Relaxed point defects in SnBi2Te4 (R-3m)

Each is one defect in a periodic cell, named by the atoms that it adds and removes. Nearby atoms may have rearranged, and its site needn't be the most stable one. Unless it was free, the lattice is the bulk crystal's, which may come from another functional.

One Te vacancy (Bi14Sn7Te27, charge +2), relaxed in r2SCAN+rVV10:
48
Lattice="-11.0441 -3.8258 0 -8.8353 7.6516 0 -2.2088 -1.2753 -14.0387" pbc="T T T"
Sn -6.65 -1.222 -14.025
Sn -8.867 2.519 -14.02
Sn -11.039 6.371 -13.996
Te -11.029 -3.824 -12.205
Te -17.642 0.01 -12.158
Te -13.252 0.016 -12.166
Te -8.833 0.009 -12.184
Te -4.4 0.007 -12.191
Te -15.471 3.817 -12.156
Te -11.027 3.823 -12.193
Bi -13.205 -2.306 -10.344
Bi -13.402 4.984 -10.325
Bi -8.631 4.97 -10.33
Bi -8.883 -2.544 -10.139
Bi -6.564 1.184 -10.137
Bi -15.445 1.273 -10.059
Bi -10.968 1.328 -10.135
Te -15.397 -1.292 -8.486
Te -6.607 -1.322 -8.494
Te -11.045 -1.216 -8.49
Te -17.67 2.555 -8.488
Te -13.202 2.585 -8.486
Te -8.741 2.576 -8.498
Te -11.123 -3.858 -5.574
Te -11.087 3.82 -5.555
Te -13.301 0.001 -5.53
Te -8.887 -0.008 -5.52
Te -4.436 -0.042 -5.546
Te -15.487 3.807 -5.544
Te -6.658 3.833 -5.533
Bi -8.855 -2.584 -3.911
Bi -13.297 -2.525 -3.891
Bi -15.508 1.288 -3.871
Bi -11.084 1.271 -3.854
Bi -6.651 1.283 -3.891
Bi -13.266 5.098 -3.859
Bi -8.888 5.098 -3.883
Te -11.055 -1.287 -1.803
Te -6.621 -1.274 -1.811
Te -17.695 2.549 -1.808
Te -13.254 2.544 -1.768
Te -8.832 2.548 -1.808
Te -4.429 2.57 -1.807
Te -11.056 6.379 -1.811
Sn -13.2 -0.069 -0.08
Sn -15.53 3.824 -0.093
Sn -11.014 3.9 -0.113
Sn -8.792 -0.022 -0.004

One Te vacancy (Bi14Sn7Te27, charge -2), relaxed in r2SCAN+rVV10:
48
Lattice="-11.0441 -3.8258 0 -8.8353 7.6516 0 -2.2088 -1.2753 -14.0387" pbc="T T T"
Sn -11.07 -1.266 -14.013
Sn -6.593 -1.316 -13.99
Sn -17.627 2.531 -14.031
Sn -13.231 2.479 -14.002
Sn -15.491 -1.247 -13.922
Te -11.072 -3.803 -12.259
Te -17.685 -0.022 -12.252
Te -8.818 0.008 -12.251
Te -15.462 3.794 -12.251
Te -13.228 0.029 -12.235
Te -4.4 -0.004 -12.227
Te -10.936 3.88 -12.234
Bi -13.075 -2.814 -10.111
Bi -8.725 -2.644 -10.144
Bi -15.502 1.218 -10.136
Bi -10.939 1.256 -10.107
Bi -6.612 1.304 -10.104
Bi -13.013 5.034 -10.105
Bi -9.838 5.616 -9.741
Te -17.751 2.508 -8.604
Te -15.388 -1.314 -8.522
Te -10.953 -1.307 -8.517
Te -6.46 -1.295 -8.534
Te -13.216 2.509 -8.518
Te -8.813 2.639 -8.524
Te -11.111 -3.854 -5.616
Te -8.82 0.018 -5.599
Te -4.418 -0.017 -5.562
Te -15.5 3.789 -5.571
Te -6.645 3.82 -5.56
Te -11.079 3.857 -5.608
Te -13.277 -0.018 -5.528
Bi -13.245 -2.577 -3.857
Bi -8.855 -2.515 -3.875
Bi -11.02 1.267 -3.909
Bi -6.615 1.3 -3.856
Bi -13.287 5.097 -3.881
Bi -8.861 5.112 -3.887
Bi -15.485 1.296 -3.847
Te -11.025 -1.257 -1.903
Te -6.643 -1.294 -1.876
Te -4.41 2.54 -1.861
Te -17.679 2.567 -1.891
Te -8.842 2.569 -1.877
Te -11.045 6.368 -1.867
Te -13.233 2.588 -1.843
Sn -0.024 0.016 -0.02
Sn -6.544 3.796 -0.025

One Te vacancy (Bi14Sn7Te27, charge -1, atomic moments summing to 0.7 μB), relaxed in r2SCAN+rVV10:
48
Lattice="-11.0441 -3.8258 0 -8.8353 7.6516 0 -2.2088 -1.2753 -14.0387" pbc="T T T"
Sn -6.611 -1.298 -13.985
Sn -15.511 -1.249 -13.959
Sn -17.621 2.543 -14.025
Sn -13.267 2.476 -13.988
Te -10.994 3.824 -12.251
Te -11.05 -3.821 -12.236
Te -17.692 -0.008 -12.232
Te -13.252 -0.012 -12.193
Te -8.821 0.009 -12.229
Te -4.402 0.008 -12.217
Te -15.441 3.834 -12.213
Bi -8.748 -2.566 -10.154
Bi -15.493 1.257 -10.175
Bi -6.6 1.322 -10.17
Bi -13.098 -2.771 -10.107
Bi -11.001 1.292 -10.139
Bi -13.005 5.115 -10.137
Bi -9.359 5.445 -10.013
Te -15.369 -1.293 -8.561
Te -17.755 2.541 -8.586
Te -8.841 2.708 -8.567
Te -10.98 -1.263 -8.522
Te -6.479 -1.268 -8.549
Te -13.227 2.577 -8.538
Te -11.124 -3.871 -5.592
Te -8.842 -0.019 -5.569
Te -11.085 3.823 -5.573
Te -13.283 -0.033 -5.529
Te -4.429 -0.025 -5.548
Te -15.506 3.792 -5.549
Te -6.651 3.789 -5.547
Bi -11.043 1.243 -3.887
Bi -15.49 1.271 -3.857
Bi -13.281 5.089 -3.865
Bi -8.865 5.118 -3.892
Bi -13.266 -2.582 -3.838
Bi -8.857 -2.549 -3.839
Bi -6.635 1.276 -3.845
Te -11.037 -1.278 -1.852
Te -17.672 2.544 -1.855
Te -6.639 -1.303 -1.842
Te -8.865 2.54 -1.819
Te -4.426 2.534 -1.847
Te -13.244 2.563 -1.824
Te -11.047 6.355 -1.842
Sn -8.863 0.04 -0.021
Sn -0.014 -0.001 -0.027
Sn -6.567 3.799 -0.005

One Te vacancy (Bi14Sn7Te27, charge -3, atomic moments summing to 0.7 μB), loosely relaxed in r2SCAN+rVV10:
48
Lattice="-11.0441 -3.8258 0 -8.8353 7.6516 0 -2.2088 -1.2753 -14.0387" pbc="T T T"
Sn -11.073 -1.362 -13.975
Sn -15.49 -1.232 -13.977
Sn -17.61 2.537 -14.018
Sn -13.131 2.514 -13.97
Sn -11.029 6.348 -14.028
Te -11.026 -3.844 -12.26
Te -17.659 -0.022 -12.285
Te -13.24 0.016 -12.278
Te -8.805 -0.015 -12.277
Te -4.385 -0.013 -12.265
Te -15.427 3.798 -12.279
Te -10.951 3.823 -12.277
Bi -8.713 -2.667 -10.16
Bi -15.479 1.274 -10.157
Bi -10.907 1.274 -10.153
Bi -13.118 -2.792 -10.093
Bi -6.636 1.311 -10.146
Bi -12.974 5.135 -10.083
Bi -10.393 6.049 -8.668
Te -15.398 -1.294 -8.553
Te -10.948 -1.305 -8.558
Te -6.471 -1.279 -8.562
Te -17.671 2.514 -8.596
Te -13.182 2.535 -8.554
Te -8.785 2.617 -8.599
Te -11.092 -3.857 -5.595
Te -4.388 -0.058 -5.607
Te -13.28 -0.035 -5.578
Te -8.837 -0.032 -5.621
Te -15.473 3.793 -5.606
Te -11.07 3.81 -5.593
Te -6.645 3.799 -5.599
Bi -13.262 -2.576 -3.874
Bi -8.858 -2.53 -3.895
Bi -11.033 1.243 -3.909
Bi -15.459 1.303 -3.886
Bi -6.609 1.268 -3.914
Bi -13.281 5.075 -3.875
Bi -8.837 5.068 -3.884
Te -11.011 -1.295 -1.929
Te -6.627 -1.301 -1.908
Te -17.656 2.539 -1.908
Te -13.24 2.545 -1.905
Te -8.818 2.53 -1.934
Te -4.415 2.517 -1.908
Te -11.034 6.371 -1.906
Sn -4.38 -0.021 -0.012
Sn -6.585 3.818 -0.034

One Bi vacancy (Bi13Sn7Te28, charge -3), relaxed in r2SCAN+rVV10:
48
Lattice="-11.0441 -3.8258 0 -8.8353 7.6516 0 -2.2088 -1.2753 -14.0387" pbc="T T T"
Sn -15.513 -1.36 -13.959
Sn -6.628 -1.291 -13.989
Sn -2.204 -1.272 -13.994
Sn -13.249 2.554 -14.01
Sn -8.902 2.641 -13.96
Sn -17.564 2.562 -13.945
Te -11.035 -3.818 -12.242
Te -17.669 0.018 -12.245
Te -13.253 0 -12.245
Te -8.83 0.007 -12.245
Te -4.421 -0.01 -12.235
Te -15.406 3.84 -12.22
Te -11.061 3.849 -12.233
Bi -13.212 -2.683 -10.117
Bi -8.695 -2.474 -10.138
Bi -6.61 1.175 -10.138
Bi -15.345 1.292 -10.107
Bi -11.136 1.339 -10.123
Bi -8.877 5.157 -10.12
Te -6.513 -1.275 -8.569
Te -13.243 2.648 -8.575
Te -11.072 6.333 -8.559
Te -15.431 -1.313 -8.518
Te -10.987 -1.26 -8.542
Te -17.598 2.582 -8.525
Te -8.832 2.588 -8.528
Te -11.071 -3.842 -5.567
Te -13.285 -0.018 -5.567
Te -8.87 -0.025 -5.553
Te -11.086 3.811 -5.556
Te -4.458 -0.027 -5.547
Te -15.493 3.812 -5.539
Te -6.666 3.807 -5.542
Bi -13.311 -2.527 -3.856
Bi -11.052 1.275 -3.866
Bi -6.649 1.265 -3.85
Bi -8.853 5.139 -3.853
Bi -8.879 -2.555 -3.844
Bi -15.476 1.273 -3.848
Bi -13.268 5.072 -3.828
Te -11.058 -1.279 -1.858
Te -6.637 -1.267 -1.857
Te -8.848 2.542 -1.861
Te -4.417 2.535 -1.884
Te -17.678 2.56 -1.862
Te -13.259 2.553 -1.874
Te -11.046 6.382 -1.862
Sn -8.843 0.005 -0.005

One Sn vacancy (Bi14Sn6Te28, charge -2), relaxed in r2SCAN+rVV10:
48
Lattice="-11.0441 -3.8258 0 -8.8353 7.6516 0 -2.2088 -1.2753 -14.0387" pbc="T T T"
Te -11.078 -3.854 -12.239
Te -17.659 0 -12.22
Te -13.246 -0.001 -12.226
Te -8.822 0.014 -12.241
Te -4.38 -0.014 -12.225
Te -15.452 3.824 -12.234
Te -11.04 3.889 -12.245
Bi -8.919 -2.572 -10.291
Bi -10.983 1.391 -10.284
Bi -13.198 -2.558 -10.194
Bi -6.508 1.21 -10.244
Bi -15.431 1.283 -10.201
Bi -13.249 5.114 -10.204
Bi -8.811 5.085 -10.21
Te -11.002 -1.23 -8.552
Te -6.603 -1.276 -8.532
Te -15.412 -1.249 -8.516
Te -17.634 2.58 -8.54
Te -13.205 2.57 -8.529
Te -8.793 2.579 -8.536
Te -11.009 6.389 -8.516
Te -11.077 -3.838 -5.527
Te -13.291 -0.028 -5.511
Te -8.88 -0.021 -5.514
Te -4.452 -0.03 -5.502
Te -15.482 3.826 -5.51
Te -11.083 3.784 -5.493
Te -6.672 3.8 -5.525
Bi -8.887 5.107 -3.851
Bi -8.838 -2.565 -3.839
Bi -13.278 -2.535 -3.834
Bi -11.103 1.159 -3.763
Bi -15.576 1.34 -3.803
Bi -6.657 1.266 -3.843
Bi -13.169 5.122 -3.753
Te -11.046 -1.338 -1.799
Te -6.634 -1.273 -1.811
Te -13.262 2.538 -1.804
Te -17.702 2.566 -1.821
Te -8.841 2.552 -1.818
Te -4.429 2.553 -1.827
Te -11.007 6.404 -1.805
Sn -13.215 -0.052 -0.001
Sn -8.862 -0.05 -0.001
Sn -4.363 0.024 -0.002
Sn -15.513 3.801 -0.01
Sn -11.019 3.873 -0.004
Sn -6.668 3.876 -0.005

One interstitial Te atom (Bi14Sn7Te29, charge -2), loosely relaxed in r2SCAN+rVV10:
50
Lattice="-11.0441 -3.8258 0 -8.8353 7.6516 0 -2.2088 -1.2753 -14.0387" pbc="T T T"
Sn -17.533 2.712 -13.953
Te -10.739 3.554 -12.668
Te -4.529 0.347 -12.563
Te -11.057 -3.8 -12.286
Te -13.285 -0.06 -12.342
Te -8.818 -0.034 -12.325
Te -17.756 0.094 -12.318
Te -15.295 3.92 -12.217
Te -12.356 5.495 -10.613
Bi -6.688 1.355 -10.39
Bi -8.796 -2.609 -10.257
Bi -15.487 1.233 -10.312
Bi -11.108 1.211 -10.324
Bi -13.419 -2.96 -10.138
Bi -9.285 5.157 -10.067
Te -15.512 -1.314 -8.656
Te -11.099 -1.308 -8.731
Te -17.617 2.511 -8.65
Te -8.916 2.572 -8.632
Te -6.953 -0.985 -8.481
Te -13.271 2.148 -8.456
Bi -13.139 5.2 -7.896
Te -10.448 6.769 -7.79
Te -13.211 -0.08 -5.63
Te -8.908 0.021 -5.558
Te -4.426 0.078 -5.589
Te -15.435 3.889 -5.585
Te -6.619 3.859 -5.634
Te -10.743 -3.746 -5.451
Te -11.012 3.829 -5.505
Bi -15.377 1.259 -3.99
Bi -13.159 -2.548 -3.874
Bi -11.057 1.258 -3.858
Bi -6.646 1.333 -3.945
Bi -13.213 5.131 -3.829
Bi -8.694 5.2 -3.823
Bi -8.722 -2.428 -3.748
Te -4.269 2.495 -2.083
Te -13.281 2.705 -1.974
Te -11.032 -1.257 -1.872
Te -8.806 2.533 -1.947
Te -17.532 2.588 -1.868
Te -10.973 6.361 -1.892
Te -6.535 -1.159 -1.844
Sn -6.481 3.709 -0.241
Sn -13.38 0.178 -0.128
Sn -19.784 3.758 -0.087
Sn -8.854 -0.01 -0.034
Sn -4.341 0 -0.034
Sn -11.004 3.779 -0.011

One interstitial Bi atom (Bi15Sn7Te28, charge +3), relaxed in r2SCAN+rVV10:
50
Lattice="-11.0441 -3.8258 0 -8.8353 7.6516 0 -2.2088 -1.2753 -14.0387" pbc="T T T"
Sn -11.073 -1.216 -13.971
Sn -22.022 2.513 -14.005
Sn -13.272 2.557 -14.036
Te -4.378 0.047 -12.285
Te -15.499 3.804 -12.273
Te -10.98 3.774 -12.296
Te -11.055 -3.803 -12.205
Te -17.692 0.009 -12.243
Te -13.26 0.042 -12.209
Te -8.781 -0.02 -12.229
Bi -13.213 5.088 -10.598
Bi -10.866 1.185 -10.274
Bi -6.553 1.389 -10.262
Bi -8.91 -2.674 -10.205
Bi -13.25 -2.403 -10.236
Bi -15.542 1.271 -10.216
Bi -8.785 5.016 -10.199
Te -6.591 -1.258 -8.718
Te -13.165 2.56 -8.736
Te -11.007 6.444 -8.654
Te -11 -1.264 -8.517
Te -15.428 -1.229 -8.504
Te -17.68 2.516 -8.476
Te -8.772 2.535 -8.514
Bi -13.25 5.102 -7.023
Te -11.034 -3.79 -5.57
Te -13.288 -0.042 -5.544
Te -8.896 0.019 -5.539
Te -6.668 3.816 -5.53
Te -15.499 3.76 -5.392
Te -4.508 -0.006 -5.31
Te -11.077 3.814 -5.324
Bi -13.175 -2.543 -3.832
Bi -8.884 -2.462 -3.848
Bi -15.464 1.132 -3.81
Bi -11.116 1.163 -3.784
Bi -6.804 1.368 -3.769
Bi -8.756 5.226 -3.84
Bi -13.293 5.117 -3.45
Te -11.023 -1.284 -1.804
Te -17.658 2.531 -1.839
Te -13.291 2.509 -1.76
Te -4.407 2.514 -1.835
Te -8.888 2.574 -1.816
Te -11.01 6.4 -1.778
Te -6.687 -1.221 -1.749
Sn -6.597 3.769 -0.076
Sn -13.25 0.003 -0.004
Sn -4.397 -0.002 -0.011
Sn -15.529 3.864 -0.04

One interstitial Sn atom (Bi14Sn8Te28, charge +4), loosely relaxed in r2SCAN+rVV10:
50
Lattice="-11.0441 -3.8258 0 -8.8353 7.6516 0 -2.2088 -1.2753 -14.0387" pbc="T T T"
Sn -6.522 -1.395 -14.009
Te -11.036 -3.806 -12.21
Te -13.236 -0.037 -12.229
Te -8.776 -0.019 -12.231
Te -4.386 0.027 -12.222
Te -17.674 0.073 -12.198
Te -15.447 3.798 -12.231
Te -11.11 3.789 -12.233
Bi -6.563 1.519 -10.365
Bi -13.201 5.231 -10.353
Bi -8.881 -2.544 -10.35
Bi -15.363 1.149 -10.318
Bi -10.835 1.114 -10.347
Bi -9.077 5.02 -10.347
Bi -13.204 -2.562 -10.137
Te -17.675 2.523 -8.603
Te -8.798 2.574 -8.596
Te -10.961 -1.279 -8.526
Te -15.418 -1.249 -8.52
Te -6.62 -1.196 -8.536
Te -13.138 2.567 -8.539
Te -11.038 6.376 -8.51
Sn -15.439 3.823 -7.635
Te -6.644 3.765 -5.576
Te -11.067 -3.828 -5.542
Te -13.277 -0.071 -5.542
Te -8.927 0.024 -5.548
Te -4.439 0.011 -5.548
Te -11.047 3.85 -5.54
Te -15.549 3.817 -4.928
Bi -13.272 -2.599 -3.885
Bi -11.12 1.337 -3.904
Bi -6.697 1.258 -3.895
Bi -8.778 5.098 -3.911
Bi -15.474 0.949 -3.767
Bi -13.075 5.256 -3.773
Bi -9.125 -2.347 -3.727
Te -6.592 -1.255 -1.808
Te -17.675 2.548 -1.802
Te -8.827 2.548 -1.821
Te -4.44 2.457 -1.758
Te -13.301 2.555 -1.812
Te -10.963 6.361 -1.754
Te -11.143 -1.222 -1.745
Sn -8.813 -0.011 -0.057
Sn -11.097 3.71 -0.05
Sn -6.659 3.846 -0.129
Sn -15.476 3.928 -0.074
Sn -10.99 -3.799 -0.006
Sn -13.323 0.092 -0.025

One interstitial Sn atom (Bi14Sn8Te28, charge +2), relaxed in r2SCAN+rVV10:
50
Lattice="-11.0441 -3.8258 0 -8.8353 7.6516 0 -2.2088 -1.2753 -14.0387" pbc="T T T"
Sn -11.068 -1.221 -13.986
Sn -22.031 2.543 -14.004
Te -4.39 0.04 -12.271
Te -15.504 3.804 -12.275
Te -10.982 3.786 -12.287
Te -11.038 -3.8 -12.211
Te -17.692 0.009 -12.25
Te -13.257 0.037 -12.213
Te -8.792 -0.012 -12.224
Bi -13.222 5.081 -10.562
Bi -10.914 1.211 -10.261
Bi -6.578 1.372 -10.25
Bi -8.892 -2.629 -10.205
Bi -13.231 -2.439 -10.238
Bi -15.519 1.263 -10.22
Bi -8.782 5.05 -10.187
Te -6.576 -1.261 -8.7
Te -13.187 2.559 -8.705
Te -11.024 6.425 -8.655
Te -11.006 -1.255 -8.515
Te -15.422 -1.241 -8.517
Te -17.662 2.536 -8.483
Te -8.791 2.55 -8.507
Sn -13.249 5.102 -7.023
Te -11.057 -3.813 -5.564
Te -13.295 -0.031 -5.534
Te -8.879 0.006 -5.544
Te -6.663 3.809 -5.536
Te -15.48 3.779 -5.392
Te -4.486 -0.007 -5.34
Te -11.092 3.815 -5.341
Bi -8.888 -2.497 -3.862
Bi -13.198 -2.535 -3.826
Bi -15.484 1.169 -3.809
Bi -11.092 1.179 -3.795
Bi -6.757 1.343 -3.785
Bi -8.774 5.183 -3.839
Bi -13.283 5.124 -3.482
Te -11.021 -1.283 -1.795
Te -6.688 -1.232 -1.757
Te -17.676 2.528 -1.831
Te -13.278 2.515 -1.775
Te -4.412 2.519 -1.833
Te -8.875 2.567 -1.822
Te -11 6.4 -1.774
Sn -6.601 3.776 -0.058
Sn -13.251 0.002 -0.004
Sn -4.409 -0.002 -0.009
Sn -15.518 3.835 -0.039
Sn -11.05 3.831 -0.001

One interstitial Sn atom (Bi14Sn8Te28, charge +3, atomic moments summing to 0.7 μB), loosely relaxed in r2SCAN+rVV10:
50
Lattice="-11.0441 -3.8258 0 -8.8353 7.6516 0 -2.2088 -1.2753 -14.0387" pbc="T T T"
Sn -13.202 -5.076 -14.037
Sn -6.536 -1.369 -14.001
Te -11.039 -3.804 -12.218
Te -13.23 -0.034 -12.229
Te -8.777 -0.026 -12.243
Te -4.385 0.036 -12.221
Te -17.7 0.065 -12.235
Te -15.45 3.792 -12.238
Te -11.083 3.787 -12.248
Bi -13.202 5.208 -10.359
Bi -8.864 -2.541 -10.346
Bi -10.861 1.134 -10.32
Bi -15.384 1.161 -10.32
Bi -6.57 1.507 -10.337
Bi -9.039 5.03 -10.318
Bi -13.208 -2.567 -10.144
Te -6.604 -1.133 -8.612
Te -17.714 2.505 -8.628
Te -13.109 2.531 -8.618
Te -8.795 2.571 -8.583
Te -10.963 -1.278 -8.534
Te -15.414 -1.247 -8.526
Te -11.049 6.369 -8.515
Sn -15.43 3.842 -7.636
Te -13.297 -0.038 -5.552
Te -6.639 3.773 -5.568
Te -11.06 -3.824 -5.547
Te -8.921 0.007 -5.549
Te -4.443 -0.008 -5.545
Te -11.061 3.846 -5.549
Te -15.531 3.797 -4.893
Bi -13.273 -2.577 -3.886
Bi -6.693 1.25 -3.895
Bi -11.12 1.333 -3.896
Bi -8.794 5.1 -3.905
Bi -9.1 -2.368 -3.709
Bi -15.485 0.967 -3.724
Bi -13.073 5.242 -3.739
Te -6.61 -1.252 -1.799
Te -11.142 -1.218 -1.751
Te -4.436 2.438 -1.76
Te -17.68 2.54 -1.804
Te -8.839 2.54 -1.84
Te -13.289 2.556 -1.811
Te -10.955 6.379 -1.77
Sn -6.667 3.835 -0.109
Sn -15.48 3.904 -0.057
Sn -8.81 0.004 -0.041
Sn -13.322 0.081 -0.007
Sn -11.075 3.728 -0.041

Sn in place of one Te atom (Bi14Sn8Te27, charge -2), relaxed in r2SCAN+rVV10:
49
Lattice="-11.0441 -3.8258 0 -8.8353 7.6516 0 -2.2088 -1.2753 -14.0387" pbc="T T T"
Sn -15.51 -1.257 -13.994
Sn -11.073 -1.307 -14.023
Sn -6.579 -1.286 -14.035
Sn -13.242 2.51 -14.005
Sn -17.652 2.581 -13.993
Te -17.677 -0.015 -12.271
Te -13.246 0.033 -12.276
Te -8.82 -0.002 -12.255
Te -4.399 0.007 -12.257
Te -15.449 3.818 -12.275
Te -11.058 3.831 -12.267
Te -11.058 -3.835 -12.242
Bi -8.774 -2.565 -10.246
Bi -15.44 1.267 -10.233
Bi -11.028 1.256 -10.233
Bi -6.601 1.307 -10.241
Bi -13.068 5.203 -9.967
Bi -13.225 -2.772 -9.937
Bi -8.995 5.206 -9.942
Te -10.968 -1.265 -8.544
Te -15.444 -1.249 -8.531
Te -6.589 -1.231 -8.541
Te -13.222 2.546 -8.534
Te -8.809 2.546 -8.534
Te -17.619 2.572 -8.542
Sn -11.032 6.365 -8.021
Te -11.064 -3.838 -5.576
Te -13.296 -0.025 -5.571
Te -8.865 -0.019 -5.567
Te -4.447 -0.022 -5.592
Te -15.509 3.81 -5.552
Te -11.083 3.816 -5.593
Te -6.678 3.794 -5.551
Bi -13.28 -2.564 -3.874
Bi -15.479 1.274 -3.856
Bi -11.081 1.286 -3.89
Bi -6.651 1.267 -3.872
Bi -13.293 5.089 -3.874
Bi -8.859 5.098 -3.866
Bi -8.869 -2.523 -3.848
Te -11.04 -1.283 -1.872
Te -6.64 -1.277 -1.862
Te -17.688 2.54 -1.868
Te -8.854 2.541 -1.888
Te -4.423 2.535 -1.872
Te -13.272 2.559 -1.901
Te -11.055 6.388 -1.881
Sn -11.053 -3.821 -0.032
Sn -6.648 3.867 -0.011

Bi in place of one Sn atom (Bi33Sn15Te64, charge +1), relaxed in r2SCAN+rVV10:
112
Lattice="8.8353 -5.101 -14.0387 0 10.2021 -14.0387 8.8353 5.101 14.0387" pbc="T T T"
Te 8.834 5.096 -22.432
Te 8.844 2.571 -19.7
Te 6.643 6.377 -19.702
Te 11.041 6.376 -19.698
Bi 8.836 0.029 -17.99
Bi 6.623 3.82 -17.952
Bi 11.055 3.82 -17.951
Bi 4.45 7.634 -17.992
Bi 13.228 7.636 -17.989
Bi 8.837 7.658 -17.952
Te 8.831 -2.544 -15.894
Te 6.624 1.283 -15.903
Te 11.038 1.282 -15.903
Te 4.419 5.108 -15.903
Te 8.834 5.108 -15.901
Te 13.25 5.109 -15.902
Te 2.212 8.93 -15.897
Te 6.624 8.93 -15.904
Te 11.04 8.931 -15.904
Te 15.464 8.935 -15.887
Sn 11.056 -1.247 -14.038
Sn 4.417 2.552 -14.037
Sn 8.834 2.556 -14.036
Sn 13.251 2.553 -14.037
Sn 2.224 6.355 -14.038
Sn 6.631 6.375 -14.037
Sn 11.041 6.375 -14.036
Sn 13.224 10.201 -14.037
Te 8.834 -0.002 -12.177
Te 6.629 3.821 -12.175
Te 11.045 3.822 -12.174
Te 4.423 7.648 -12.178
Te 8.838 7.647 -12.174
Te 13.253 7.646 -12.175
Bi 8.829 -2.537 -10.109
Bi 6.625 1.286 -10.117
Bi 11.035 1.285 -10.117
Bi 4.424 5.106 -10.12
Bi 8.833 5.105 -10.113
Bi 13.242 5.105 -10.117
Bi 2.216 8.926 -10.112
Bi 6.629 8.924 -10.118
Bi 11.037 8.923 -10.116
Bi 15.45 8.923 -10.105
Te 6.617 -1.275 -8.384
Te 11.041 -1.277 -8.386
Te 4.413 2.548 -8.389
Te 8.828 2.547 -8.384
Te 13.247 2.547 -8.389
Te 2.21 6.369 -8.385
Te 6.624 6.371 -8.385
Te 11.038 6.37 -8.384
Te 15.454 6.365 -8.381
Te 4.42 10.195 -8.385
Te 8.831 10.196 -8.388
Te 13.242 10.196 -8.381
Te 4.426 0.007 -5.656
Te 13.249 0.007 -5.652
Te 2.215 3.838 -5.655
Te 6.629 3.835 -5.653
Te 11.044 3.833 -5.652
Te 15.46 3.836 -5.652
Te 8.84 7.657 -5.653
Te 6.628 11.48 -5.651
Te 11.051 11.479 -5.653
Te 8.836 0.008 -5.649
Te 4.422 7.658 -5.647
Te 13.255 7.656 -5.647
Bi 2.219 1.279 -3.932
Bi 6.631 1.282 -3.92
Bi 11.04 1.28 -3.919
Bi 15.453 1.279 -3.925
Bi 4.426 5.1 -3.919
Bi 8.835 5.1 -3.923
Bi 13.245 5.098 -3.917
Bi 6.633 8.92 -3.919
Bi 11.043 8.918 -3.919
Bi 8.84 12.741 -3.929
Te 4.415 2.558 -1.861
Te 8.831 2.556 -1.862
Te 13.246 2.555 -1.859
Te 6.622 6.383 -1.862
Te 11.04 6.382 -1.861
Te 8.835 10.206 -1.86
Bi 0 0.001 0
Sn 4.445 0.003 -0.001
Sn 8.835 0.001 0.001
Sn 6.627 3.83 -0.002
Sn 11.038 3.828 0.001
Sn 15.445 3.848 0.001
Sn 8.834 7.649 -0.001
Sn 6.612 11.452 0.001
Te 2.206 1.269 1.848
Te 6.63 1.274 1.866
Te 11.045 1.273 1.867
Te 15.458 1.272 1.858
Te 4.419 5.097 1.866
Te 8.835 5.097 1.863
Te 13.251 5.096 1.867
Te 6.63 8.923 1.866
Te 11.044 8.921 1.867
Te 8.839 12.747 1.857
Bi 8.833 2.546 3.914
Bi 6.614 6.384 3.914
Bi 11.046 6.383 3.915
Bi 4.442 2.568 3.951
Bi 13.22 2.569 3.954
Bi 8.834 10.175 3.954
Te 6.629 3.827 5.66
Te 11.027 3.826 5.665
Te 8.826 7.633 5.663
Te 8.835 5.108 8.394
